Relaxed surfaces of Ti3S5Se (Pmn21)

Miller indices refer to the conventional cell with roughly a = 3.5 Å, b = 5.7 Å, c = 17.8 Å. A slab's termination, or an adsorbate's site, needn't be the most stable one. Unless it was free, the lattice is the bulk crystal's, which may come from another functional.

A (010) slab (20 S, 4 Se and 12 Ti atoms), relaxed in r2SCAN+rVV10:
36
Lattice="3.432 0 0 0 17.9303 0 0 0 26.4817" pbc="T T F"
Se 0 9.941 7.319
S 1.716 6.893 7.596
S 1.716 13.034 7.629
Ti 0 12.061 8.799
Ti 1.716 9.086 8.945
Ti 0 6.169 9.08
S 1.716 4.817 10.037
S 1.716 10.937 10.28
S 0 1.931 10.392
S 0 8.023 10.377
S 1.716 16.867 10.386
S 0 13.825 10.564
Ti 0 17.885 11.738
Ti 1.716 2.974 11.765
Ti 1.716 14.936 11.786
S 0 4.049 12.996
Se 0 9.946 13.171
S 0 15.902 13.169
Se 1.716 0.98 13.311
S 1.716 6.936 13.313
S 1.716 13.014 13.486
Ti 0 5.97 14.696
Ti 1.716 8.92 14.744
Ti 0 11.939 14.716
S 1.716 4.86 15.918
S 0 7.902 16.095
S 1.716 10.896 16.089
S 1.716 16.988 16.105
S 0 1.971 16.202
S 0 13.782 16.444
Ti 1.716 15.135 17.401
Ti 0 0.121 17.537
Ti 1.716 3.096 17.683
S 0 4.069 18.853
S 0 15.858 18.885
Se 1.716 0.976 19.163

A (010) slab (20 S, 4 Se and 12 Ti atoms), relaxed in r2SCAN+rVV10:
36
Lattice="3.432 0 0 0 17.9303 0 0 0 26.1376" pbc="T T F"
S 1.716 16.943 7.35
S 0 2.004 7.438
S 0 13.885 7.487
Ti 1.716 14.875 8.647
Ti 0 17.768 8.77
Ti 1.716 2.813 8.887
S 0 4.192 9.792
Se 0 10.034 10.011
S 1.716 7.01 10.177
S 0 15.954 10.168
Se 1.716 0.967 10.388
S 1.716 13.1 10.412
Ti 0 6.004 11.575
Ti 1.716 8.956 11.576
Ti 0 11.981 11.606
S 1.716 4.908 12.794
S 0 7.974 12.94
S 1.716 10.96 12.952
S 0 1.995 13.186
S 1.716 16.939 13.198
S 0 13.874 13.343
Ti 1.716 3.016 14.531
Ti 1.716 14.969 14.563
Ti 0 17.921 14.561
S 0 4.135 15.726
Se 0 9.932 15.749
S 1.716 6.989 15.97
S 0 15.975 15.96
Se 1.716 1.069 16.127
S 1.716 13.157 16.345
Ti 0 11.779 17.25
Ti 1.716 8.803 17.368
Ti 0 5.909 17.491
S 1.716 4.92 18.65
S 1.716 10.969 18.7
S 0 7.978 18.788

A (021) slab (40 S, 8 Se and 24 Ti atoms), relaxed in r2SCAN+rVV10 with the first 31 atoms held:
72
Lattice="3.432 0 0 0 36.3192 0 0 0 28.251" pbc="T T F"
S 0 21.066 11.944
Se 1.716 1.897 12.128
Ti 1.716 9.97 12.167
S 1.716 18.104 12.336
S 0 35.216 12.38
Ti 0 7.073 12.686
S 0 15.109 12.89
S 1.716 32.389 13.031
S 1.716 12.177 13.134
Ti 1.716 22.269 13.159
Se 0 29.32 13.276
Ti 0 19.272 13.554
S 0 9.241 13.688
Ti 1.716 16.358 13.967
S 1.716 26.392 13.974
S 1.716 6.223 14.099
S 0 23.503 14.241
Ti 0 31.555 14.444
S 0 3.362 14.785
Se 1.716 20.512 14.968
Ti 1.716 28.585 15.007
S 1.716 0.4 15.177
S 0 17.512 15.22
Ti 0 25.688 15.526
S 0 33.724 15.73
S 1.716 14.685 15.871
Ti 1.716 4.565 16
S 1.716 30.793 15.974
Se 0 11.616 16.116
Ti 0 1.568 16.394
S 0 27.856 16.529
S 1.716 31.507 7.298
Se 0 28.387 7.515
S 1.716 25.432 8.359
Ti 0 30.711 8.599
S 0 2.445 9.068
Ti 1.716 27.81 9.274
S 1.716 35.773 9.458
Ti 0 24.981 9.962
S 0 32.802 10.039
S 1.716 13.758 10.184
S 1.716 29.887 10.253
Ti 1.716 3.519 10.391
Se 0 10.655 10.399
Ti 0 0.574 10.676
S 0 27.054 10.876
S 1.716 7.741 11.148
Ti 1.716 34.012 11.129
S 0 4.936 11.162
S 1.716 23.863 11.168
Ti 0 12.973 11.508
Ti 1.716 35.048 16.682
S 1.716 8.688 16.819
S 1.716 24.845 16.933
S 0 5.75 17.082
Ti 0 13.824 17.292
S 0 21.999 17.641
Se 1.716 2.737 17.838
Ti 1.716 10.809 17.836
S 1.716 19.107 17.946
S 0 35.984 18.057
Ti 0 7.956 18.49
S 0 15.981 18.68
S 1.716 13.067 18.806
Ti 1.716 23.305 18.945
Ti 0 20.333 19.224
S 0 10.164 19.4
Ti 1.716 17.425 19.466
S 1.716 7.09 19.763
S 0 24.463 19.939
Se 1.716 21.436 20.708
S 0 18.366 20.842

A (011) slab (20 S, 4 Se and 12 Ti atoms), relaxed in r2SCAN+rVV10 with the first 12 atoms held:
36
Lattice="3.432 0 0 0 18.8307 0 0 0 25.1814" pbc="T T F"
Ti 1.716 17.303 10.693
Ti 0 7.93 10.827
Se 1.716 2.729 11.057
S 0 10.224 11.492
S 0 18.632 11.759
S 1.716 7.304 12.353
S 1.716 15.935 12.828
S 0 4.579 13.462
Se 0 12.939 13.533
S 1.716 1.709 14.296
Ti 0 15.324 14.351
Ti 1.716 5.951 14.482
S 1.716 14.222 7.351
S 0 2.839 7.954
Se 0 11.148 8.022
Ti 0 13.568 8.738
S 1.716 18.792 8.773
Ti 1.716 4.086 9.104
S 1.716 8.394 9.218
S 0 5.607 9.649
Ti 0 1.211 9.828
S 0 15.94 9.819
Ti 1.716 10.794 9.892
S 1.716 13.041 10.487
S 1.716 10.152 14.67
Ti 0 3.129 15.35
Ti 1.716 12.39 15.347
S 0 7.3 15.36
S 0 17.628 15.503
S 1.716 14.797 15.949
Ti 1.716 0.317 16.075
Ti 0 9.684 16.438
Se 1.716 4.479 16.593
S 0 12.008 16.996
S 0 1.507 17.269
S 1.716 9.015 17.822
